Relaxed point defects in BiSbTe (Pnma)

Each is one defect in a periodic cell, named by the atoms that it adds and removes. Nearby atoms may have rearranged, and its site needn't be the most stable one. Unless it was free, the lattice is the bulk crystal's, which may come from another functional.

One Te vacancy (Bi24Sb24Te23), relaxed in r2SCAN+rVV10:
71
Lattice="-8.3957 0 11.0876 0 0 -22.1752 16.7914 -12.7972 -11.0876" pbc="T T T"
Bi 13.881 -11.731 -30.244
Te 11.913 -9.6 -29.405
Sb 9.366 -7.434 -27.793
Te 13.189 -11.731 -26.038
Bi 11.278 -9.533 -25.145
Te 9.095 -11.731 -23.858
Te 9.102 -7.419 -23.847
Sb 11.629 -9.577 -22.195
Sb 13.527 -11.731 -22.08
Sb 5.138 -7.499 -22.121
Te 7.724 -9.608 -20.483
Bi 9.712 -11.731 -19.701
Bi 9.646 -7.468 -19.64
Bi 1.251 -3.197 -19.64
Bi 13.875 -11.731 -19.116
Bi 5.447 -7.475 -19.142
Te 11.914 -9.594 -18.316
Te 3.511 -5.331 -18.305
Sb 9.36 -11.731 -16.717
Sb 9.324 -7.504 -16.667
Sb 0.928 -3.16 -16.667
Sb 7.408 -9.646 -16.55
Sb -0.988 -1.019 -16.55
Te 13.411 -11.731 -14.986
Te 4.877 -7.44 -14.879
Bi 11.415 -9.582 -14.218
Bi 2.925 -5.313 -14.135
Bi 7.183 -10.055 -13.611
Bi 7.197 -5.523 -13.557
Bi -1.198 -5.141 -13.557
Bi -1.212 -0.609 -13.611
Te 9.096 -7.683 -12.806
Te 0.7 -2.981 -12.806
Sb 11.64 -9.659 -11.221
Sb 3.23 -5.308 -11.165
Sb -5.162 -1.088 -11.108
Sb 13.612 -11.731 -11.043
Sb 5.157 -7.446 -11.028
Sb -3.239 -3.218 -11.028
Te 7.721 -9.617 -9.426
Te -0.691 -5.335 -9.411
Te -0.675 -1.047 -9.426
Bi 9.673 -11.731 -8.569
Bi 9.654 -7.468 -8.597
Bi 1.259 -3.196 -8.597
Bi 5.462 -7.445 -8.055
Bi -2.934 -3.219 -8.055
Te 3.511 -5.334 -7.218
Te -4.877 -1.07 -7.229
Sb 9.379 -11.731 -5.591
Sb 0.971 -3.23 -5.618
Sb 7.468 -9.589 -5.478
Sb -0.928 -1.075 -5.478
Sb -0.964 -5.355 -5.447
Te 4.924 -7.464 -3.863
Te -3.472 -3.201 -3.863
Bi -5.377 -1.082 -3.13
Bi 2.925 -5.351 -3.047
Bi 7.162 -9.569 -2.508
Bi -1.234 -1.095 -2.508
Te 0.706 -3.245 -1.672
Sb 3.23 -5.357 -0.077
Sb -5.151 -1.006 -0.133
Sb -3.258 -3.165 0.054
Te -0.691 -5.33 1.677
Te -0.672 -1.056 1.692
Bi -2.949 -3.19 3.033
Te -4.878 -1.064 3.858
Sb -0.964 -5.309 5.64
Te -3.519 -3.224 7.296
Bi -5.514 -1.131 8.118
